Relaxed structures: Im-3m Cs(100) on Fm-3m HfB12(111)

3 cells of Cs(100) on 5 of HfB12(111), with [01-1] along [1-21]; the film is strained by +3.5% and −0.4% in the plane and −0.5% along its normal. The learned potential PET-MAD placed the film on the substrate, for up to three pairs of terminations. DFT then relaxed up to 6 Å on each side of the interface, with the rest of the substrate held and the rest of the film rigid, and the same atoms of each slab alone.

The interface (B180Cs12Hf15), relaxed in r2SCAN+rVV10:
207
Lattice="0 9.0185 0 -13.0171 -4.5093 0 0 0 34.56" pbc="T T F"
B -12.498 -3.232 6.535
B -9.041 -0.221 6.525
B -3.834 -0.221 6.525
B -9.895 1.277 6.535
B -4.688 1.277 6.535
B -11.644 4.288 6.525
B -6.437 4.288 6.525
B -1.231 4.288 6.525
B -7.291 5.786 6.535
B -2.084 5.786 6.535
B -9.828 -1.72 6.849
B -11.599 1.313 6.825
B -6.392 1.313 6.825
B -1.185 1.313 6.825
B -12.431 2.789 6.849
B -7.225 2.789 6.849
B -2.018 2.789 6.849
B -8.996 5.823 6.825
B -3.789 5.823 6.825
B -4.621 7.298 6.849
B -11.573 -1.841 6.911
B -6.367 -1.841 6.911
B -12.574 -0.118 6.889
B -7.367 -0.118 6.889
B -2.161 -0.118 6.889
B -8.97 2.669 6.911
B -3.763 2.669 6.911
B -9.971 4.391 6.889
B -4.764 4.391 6.889
B -1.16 7.178 6.911
B -12.982 -2.544 8.153
B -7.775 -2.544 8.153
B -8.68 -0.929 8.158
B -3.473 -0.929 8.158
B -10.379 1.965 8.153
B -5.172 1.965 8.153
B -11.284 3.58 8.158
B -6.077 3.58 8.158
B -0.87 3.58 8.158
B -2.569 6.474 8.153
B -12.164 -1.02 8.293
B -6.957 -1.02 8.293
B -9.561 3.489 8.293
B -4.354 3.489 8.293
B -1.751 7.998 8.293
Hf -10.422 -3.016 9.054
Hf -7.819 1.493 9.054
Hf -2.612 1.493 9.054
Hf -5.215 6.002 9.054
Hf -0.009 6.002 9.054
B -11.289 -0.512 9.611
B -9.521 -0.494 9.573
B -6.082 -0.512 9.611
B -4.314 -0.494 9.573
B -10.413 1.025 9.571
B -5.206 1.025 9.571
B 0 1.025 9.571
B -12.125 4.015 9.573
B -8.685 3.997 9.611
B -6.918 4.015 9.573
B -3.478 3.997 9.611
B -1.711 4.015 9.573
B -7.81 5.534 9.571
B -2.603 5.534 9.571
B -0.875 8.507 9.611
B -12.133 -2.978 11.036
B -8.694 -2.978 11.036
B -11.298 -1.531 11.036
B -9.53 -1.531 11.036
B -6.091 -1.531 11.036
B -12.182 0 11.036
B -8.646 0 11.036
B -6.975 0 11.036
B -3.439 0 11.036
B -1.768 0 11.036
B -11.298 1.531 11.036
B -9.53 1.531 11.036
B -6.091 1.531 11.036
B -4.323 1.531 11.036
B -0.884 1.531 11.036
B -12.133 2.978 11.036
B -8.694 2.978 11.036
B -6.926 2.978 11.036
B -3.487 2.978 11.036
B -1.719 2.978 11.036
B -11.249 4.509 11.036
B -9.578 4.509 11.036
B -6.042 4.509 11.036
B -4.372 4.509 11.036
B -0.835 4.509 11.036
B -6.926 6.04 11.036
B -3.487 6.041 11.036
B -1.719 6.041 11.036
B -4.323 7.487 11.036
B -0.884 7.487 11.036
B -12.133 -3.999 12.48
B -10.414 -1.021 12.48
B -5.207 -1.021 12.48
B -11.298 0.51 12.48
B -9.53 0.51 12.48
B -6.091 0.51 12.48
B -4.323 0.51 12.48
B -0.884 0.51 12.48
B -7.81 3.488 12.48
B -2.603 3.488 12.48
B -8.694 5.02 12.48
B -6.926 5.02 12.48
B -3.487 5.02 12.48
B -1.719 5.02 12.48
B 0 7.998 12.48
Hf -7.81 -1.503 13.162
Hf -10.414 3.006 13.162
Hf -5.207 3.006 13.162
Hf 0 3.006 13.162
Hf -2.603 7.515 13.162
B -11.301 -3.521 13.84
B -10.411 -1.994 13.835
B -12.133 0.994 13.84
B -8.7 0.993 13.843
B -6.928 0.991 13.842
B -3.495 0.996 13.841
B -1.723 0.992 13.839
B -7.812 2.52 13.841
B -2.605 2.521 13.837
B -9.531 5.494 13.843
B -6.097 5.497 13.843
B -4.326 5.495 13.84
B -0.888 5.503 13.839
B -5.213 7.025 13.834
B -0.002 7.03 13.837
B -12.192 -3.017 15.284
B -11.305 -1.486 15.271
B -9.539 -1.484 15.29
B -6.094 -1.491 15.29
B -4.328 -1.481 15.271
B -12.14 -0.03 15.281
B -8.703 -0.034 15.282
B -6.931 -0.035 15.279
B -3.496 -0.029 15.282
B -1.728 -0.027 15.28
B -11.257 1.493 15.295
B -9.585 1.49 15.301
B -6.054 1.492 15.303
B -4.382 1.493 15.294
B -0.848 1.499 15.292
B -12.141 3.029 15.287
B -8.7 3.019 15.293
B -6.933 3.026 15.292
B -3.493 3.023 15.286
B -1.727 3.034 15.281
B -11.306 4.478 15.29
B -9.537 4.475 15.291
B -6.098 4.476 15.291
B -4.328 4.478 15.288
B -0.89 4.482 15.281
B -8.655 6.002 15.294
B -6.984 6.002 15.292
B -3.446 6.003 15.286
B -1.772 6.007 15.291
B -0.889 7.538 15.28
B -11.282 -2.514 16.73
B -7.811 0.498 16.74
B -2.608 0.508 16.742
B -1.76 2.02 16.744
B -0.007 5.018 16.742
B -4.369 6.516 16.73
B -0.871 6.522 16.745
B -9.552 -2.509 16.754
B -12.155 2.008 16.752
B -8.693 1.993 16.766
B -6.955 2.007 16.764
B -3.493 1.999 16.753
B -10.419 5.005 16.755
B -5.209 5.004 16.753
B -6.099 6.497 16.756
Hf -10.432 -0.022 17.175
Hf -5.206 -0.015 17.173
Hf -7.818 4.506 17.184
Hf -2.599 4.501 17.175
Hf -0.021 9.009 17.175
B -12.247 -1.944 17.919
B -7.804 -0.633 17.921
B -3.406 7.087 17.924
B -2.583 -0.557 18.003
B -9.604 2.541 18.038
B -4.432 2.547 17.992
B -11.223 2.564 17.997
B -6.051 2.557 18.043
B -0.838 2.56 18.005
B -10.4 3.954 18.036
B -5.229 3.954 18.034
B -0.034 3.952 18.002
B -1.798 7.057 18.001
B -8.647 -2.007 18.056
B -7.021 -2.041 18.051
Cs -7.833 0.914 20.447
Cs -12.928 1.549 20.439
Cs -2.708 1.552 20.435
Cs -11.127 -2.74 20.584
Cs -4.525 6.277 20.573
Cs -7.816 4.562 21.108
Cs -7.895 -0.99 25.097
Cs -12.234 3.52 25.097
Cs -3.556 3.52 25.097
Cs -12.234 -0.986 28.16
Cs -3.556 -0.986 28.16
Cs -7.895 3.524 28.16

The strained slab of Im-3m Cs(100) alone (Cs12), relaxed in r2SCAN+rVV10:
12
Lattice="0 9.0185 0 -13.0171 -4.5093 0 0 0 22.4" pbc="T T F"
Cs -12.085 3.476 6.532
Cs -3.408 3.462 6.524
Cs -7.746 -1.06 6.554
Cs -12.156 -1.084 9.673
Cs -3.445 -1.089 9.668
Cs -7.796 3.446 9.681
Cs -7.812 -1.082 12.813
Cs -12.151 3.427 12.813
Cs -3.473 3.427 12.813
Cs -12.151 -1.078 15.876
Cs -3.473 -1.078 15.876
Cs -7.812 3.431 15.876
